Relaxed structures: MgSbSe2I

In MgSbSe2I, a fraction x of the Se atoms was replaced by S. Every composition used one cell of 10 atoms with 4 of these sites, and the atoms and the lattice relaxed.

MgSbSe2I (C2/m), relaxed in LDA (VASP):
{"group": "C2/m", "cell": {"a": 13.076, "b": 4.019, "c": 9.899, "beta": 91.6}, "sites": [["I", "4i", 0.1383, 0.5, 0.4219], ["Mg", "2a", 0, 0, 0], ["Mg", "2c", 0, 0, 0.5], ["Sb", "4i", 0.2111, 0.5, 0.8117], ["Se", "4i", 0.0744, 0, 0.7561], ["Se", "4i", 0.1401, 0.5, 0.0572]]}

MgSbSe2I (C2/m), relaxed in r2SCAN+SOC (our DFT code):
{"group": "C2/m", "cell": {"a": 13.555, "b": 4.058, "c": 10.359, "beta": 91.66}, "sites": [["I", "4i", 0.1337, 0.5, 0.4242], ["Mg", "2a", 0, 0, 0], ["Mg", "2c", 0, 0, 0.5], ["Sb", "4i", 0.2012, 0.5, 0.8196], ["Se", "4i", 0.0728, 0, 0.7595], ["Se", "4i", 0.1372, 0.5, 0.0533]]}

MgSbSe2I (C2/m), relaxed in vdW-DF (SIESTA):
{"group": "C2/m", "cell": {"a": 13.967, "b": 4.175, "c": 10.652, "beta": 91.79}, "sites": [["I", "4i", 0.1327, 0.5, 0.4273], ["Mg", "2a", 0, 0, 0], ["Mg", "2c", 0, 0, 0.5], ["Sb", "4i", 0.2002, 0.5, 0.819], ["Se", "4i", 0.0702, 0, 0.7598], ["Se", "4i", 0.1351, 0.5, 0.0546]]}

Mg2Sb2Se3SI2 (Cm), relaxed in PBEsol (our DFT code):
{"group": "Cm", "cell": {"a": 13.256, "b": 4.023, "c": 9.81, "beta": 92.62}, "sites": [["I", "2a", 0.1373, 0.5, 0.4231], ["I", "2a", 0.3619, 0, 0.5722], ["Mg", "2a", 0.0001, 0, 0.0089], ["Mg", "2a", 0.4968, 0.5, 0.4878], ["S", "2a", 0.4229, 0.5, 0.2404], ["Sb", "2a", 0.2067, 0.5, 0.8121], ["Sb", "2a", 0.2967, 0, 0.1912], ["Se", "2a", 0.0712, 0, 0.7579], ["Se", "2a", 0.1446, 0.5, 0.063], ["Se", "2a", 0.3618, 0, 0.9434]]}

Mg2Sb2Se3SI2 (Cm), relaxed in LDA (VASP):
{"group": "Cm", "cell": {"a": 13.098, "b": 3.999, "c": 9.676, "beta": 92.61}, "sites": [["I", "2a", 0.1379, 0.5, 0.4231], ["I", "2a", 0.3611, 0, 0.5722], ["Mg", "2a", 0.0001, 0, 0.0088], ["Mg", "2a", 0.4971, 0.5, 0.4888], ["S", "2a", 0.4235, 0.5, 0.2416], ["Sb", "2a", 0.2083, 0.5, 0.8092], ["Sb", "2a", 0.2953, 0, 0.1938], ["Se", "2a", 0.0706, 0, 0.7567], ["Se", "2a", 0.1442, 0.5, 0.0631], ["Se", "2a", 0.3619, 0, 0.9427]]}

Mg2Sb2Se3SI2 (Cm), relaxed in r2SCAN+SOC (our DFT code):
{"group": "Cm", "cell": {"a": 13.566, "b": 4.037, "c": 10.129, "beta": 92.56}, "sites": [["I", "2a", 0.1333, 0.5, 0.4246], ["I", "2a", 0.3652, 0, 0.5698], ["Mg", "2a", 0.0005, 0, 0.0095], ["Mg", "2a", 0.4956, 0.5, 0.4848], ["S", "2a", 0.425, 0.5, 0.2382], ["Sb", "2a", 0.1988, 0.5, 0.8183], ["Sb", "2a", 0.3039, 0, 0.1855], ["Se", "2a", 0.0694, 0, 0.7608], ["Se", "2a", 0.1423, 0.5, 0.0607], ["Se", "2a", 0.3658, 0, 0.9479]]}

Mg2Sb2Se3SI2 (Cm), relaxed in vdW-DF (SIESTA):
{"group": "Cm", "cell": {"a": 13.985, "b": 4.157, "c": 10.388, "beta": 92.9}, "sites": [["I", "2a", 0.1323, 0.5, 0.4282], ["I", "2a", 0.3662, 0, 0.5651], ["Mg", "2a", 0.0002, 0, 0.0098], ["Mg", "2a", 0.4957, 0.5, 0.4833], ["S", "2a", 0.4279, 0.5, 0.2378], ["Sb", "2a", 0.1975, 0.5, 0.8182], ["Sb", "2a", 0.3051, 0, 0.1865], ["Se", "2a", 0.0666, 0, 0.7615], ["Se", "2a", 0.1407, 0.5, 0.0633], ["Se", "2a", 0.3678, 0, 0.9463]]}

MgSbSeSI (C2/m), relaxed in PBEsol (our DFT code):
{"group": "C2/m", "cell": {"a": 13.273, "b": 4.0, "c": 9.596, "beta": 93.63}, "sites": [["I", "4i", 0.1379, 0.5, 0.4284], ["Mg", "2a", 0, 0, 0], ["Mg", "2c", 0, 0, 0.5], ["S", "4i", 0.0735, 0, 0.7598], ["Sb", "4i", 0.2005, 0.5, 0.8065], ["Se", "4i", 0.1424, 0.5, 0.0628]]}

MgSbSeSI (C2/m), relaxed in LDA (VASP):
{"group": "C2/m", "cell": {"a": 13.11, "b": 3.976, "c": 9.483, "beta": 93.53}, "sites": [["I", "4i", 0.1385, 0.5, 0.4277], ["Mg", "2a", 0, 0, 0], ["Mg", "2c", 0, 0, 0.5], ["S", "4i", 0.073, 0, 0.7586], ["Sb", "4i", 0.202, 0.5, 0.8041], ["Se", "4i", 0.142, 0.5, 0.0631]]}

MgSbSeSI (C2/m), relaxed in r2SCAN+SOC (our DFT code):
{"group": "C2/m", "cell": {"a": 13.586, "b": 4.014, "c": 9.882, "beta": 93.65}, "sites": [["I", "4i", 0.1345, 0.5, 0.4304], ["Mg", "2a", 0, 0, 0], ["Mg", "2c", 0, 0, 0.5], ["S", "4i", 0.0714, 0, 0.7621], ["Sb", "4i", 0.1931, 0.5, 0.8124], ["Se", "4i", 0.1392, 0.5, 0.0596]]}

MgSbSeSI (C2/m), relaxed in vdW-DF (SIESTA):
{"group": "C2/m", "cell": {"a": 14.011, "b": 4.135, "c": 10.112, "beta": 94.25}, "sites": [["I", "4i", 0.1336, 0.5, 0.4354], ["Mg", "2a", 0, 0, 0], ["Mg", "2c", 0, 0, 0.5], ["S", "4i", 0.068, 0, 0.7625], ["Sb", "4i", 0.1914, 0.5, 0.8119], ["Se", "4i", 0.1373, 0.5, 0.0624]]}

Mg2Sb2SeS3I2 (Cm), relaxed in PBEsol (our DFT code):
{"group": "Cm", "cell": {"a": 13.09, "b": 3.967, "c": 9.602, "beta": 93.37}, "sites": [["I", "2a", 0.1415, 0.5, 0.4274], ["I", "2a", 0.3644, 0, 0.5787], ["Mg", "2a", 0.001, 0, 0.4972], ["Mg", "2a", 0.4907, 0.5, 0.9937], ["S", "2a", 0.0754, 0, 0.7588], ["S", "2a", 0.3581, 0, 0.9464], ["S", "2a", 0.4267, 0.5, 0.2388], ["Sb", "2a", 0.2036, 0.5, 0.8088], ["Sb", "2a", 0.2976, 0, 0.1885], ["Se", "2a", 0.1409, 0.5, 0.0617]]}

Mg2Sb2SeS3I2 (Cm), relaxed in LDA (VASP):
{"group": "Cm", "cell": {"a": 12.939, "b": 3.943, "c": 9.484, "beta": 93.38}, "sites": [["I", "2a", 0.1421, 0.5, 0.4273], ["I", "2a", 0.3639, 0, 0.579], ["Mg", "2a", 0.0011, 0, 0.4976], ["Mg", "2a", 0.4908, 0.5, 0.9936], ["S", "2a", 0.0748, 0, 0.7576], ["S", "2a", 0.3581, 0, 0.9458], ["S", "2a", 0.4275, 0.5, 0.2398], ["Sb", "2a", 0.2051, 0.5, 0.8066], ["Sb", "2a", 0.2963, 0, 0.1908], ["Se", "2a", 0.1403, 0.5, 0.062]]}

Mg2Sb2SeS3I2 (Cm), relaxed in r2SCAN+SOC (our DFT code):
{"group": "Cm", "cell": {"a": 13.415, "b": 3.982, "c": 9.902, "beta": 93.14}, "sites": [["I", "2a", 0.1372, 0.5, 0.4288], ["I", "2a", 0.3667, 0, 0.576], ["Mg", "2a", 0.4919, 0.5, 0.9961], ["Mg", "2a", 0.4998, 0.5, 0.4964], ["S", "2a", 0.0725, 0, 0.7612], ["S", "2a", 0.3642, 0, 0.9508], ["S", "2a", 0.4283, 0.5, 0.2375], ["Sb", "2a", 0.1948, 0.5, 0.8129], ["Sb", "2a", 0.3053, 0, 0.1821], ["Se", "2a", 0.1395, 0.5, 0.0582]]}

Mg2Sb2SeS3I2 (Cm), relaxed in vdW-DF (SIESTA):
{"group": "Cm", "cell": {"a": 13.802, "b": 4.101, "c": 10.117, "beta": 93.66}, "sites": [["I", "2a", 0.1362, 0.5, 0.433], ["I", "2a", 0.3675, 0, 0.5717], ["Mg", "2a", 0, 0, 0.4968], ["Mg", "2a", 0.491, 0.5, 0.995], ["S", "2a", 0.0699, 0, 0.7615], ["S", "2a", 0.3653, 0, 0.948], ["S", "2a", 0.4315, 0.5, 0.2368], ["Sb", "2a", 0.1944, 0.5, 0.8129], ["Sb", "2a", 0.3064, 0, 0.1831], ["Se", "2a", 0.1377, 0.5, 0.061]]}

MgSbS2I (C2/m), relaxed in r2SCAN (our DFT code):
{"group": "C2/m", "cell": {"a": 13.192, "b": 3.949, "c": 9.939, "beta": 92.78}, "sites": [["I", "4i", 0.1359, 0.5, 0.422], ["Mg", "2a", 0, 0, 0], ["Mg", "2c", 0, 0, 0.5], ["S", "4i", 0.0738, 0, 0.7621], ["S", "4i", 0.1365, 0.5, 0.0483], ["Sb", "4i", 0.1977, 0.5, 0.8194]]}

MgSbS2I (C2/m), relaxed in LDA (VASP):
{"group": "C2/m", "cell": {"a": 12.739, "b": 3.911, "c": 9.504, "beta": 93.24}, "sites": [["I", "4i", 0.1396, 0.5, 0.4198], ["Mg", "2a", 0, 0, 0], ["Mg", "2c", 0, 0, 0.5], ["S", "4i", 0.0749, 0, 0.7591], ["S", "4i", 0.1405, 0.5, 0.0531], ["Sb", "4i", 0.2074, 0.5, 0.8123]]}

MgSbS2I (C2/m), relaxed in r2SCAN+SOC (our DFT code):
{"group": "C2/m", "cell": {"a": 13.201, "b": 3.949, "c": 9.943, "beta": 92.77}, "sites": [["I", "4i", 0.136, 0.5, 0.4219], ["Mg", "2a", 0, 0, 0], ["Mg", "2c", 0, 0, 0.5], ["S", "4i", 0.0735, 0, 0.762], ["S", "4i", 0.1363, 0.5, 0.0482], ["Sb", "4i", 0.1973, 0.5, 0.8195]]}

MgSbS2I (C2/m), relaxed in vdW-DF (SIESTA):
{"group": "C2/m", "cell": {"a": 13.543, "b": 4.066, "c": 10.148, "beta": 93.17}, "sites": [["I", "4i", 0.1351, 0.5, 0.4251], ["Mg", "2a", 0, 0, 0], ["Mg", "2c", 0, 0, 0.5], ["S", "4i", 0.0713, 0, 0.7625], ["S", "4i", 0.1352, 0.5, 0.0509], ["Sb", "4i", 0.1978, 0.5, 0.8191]]}
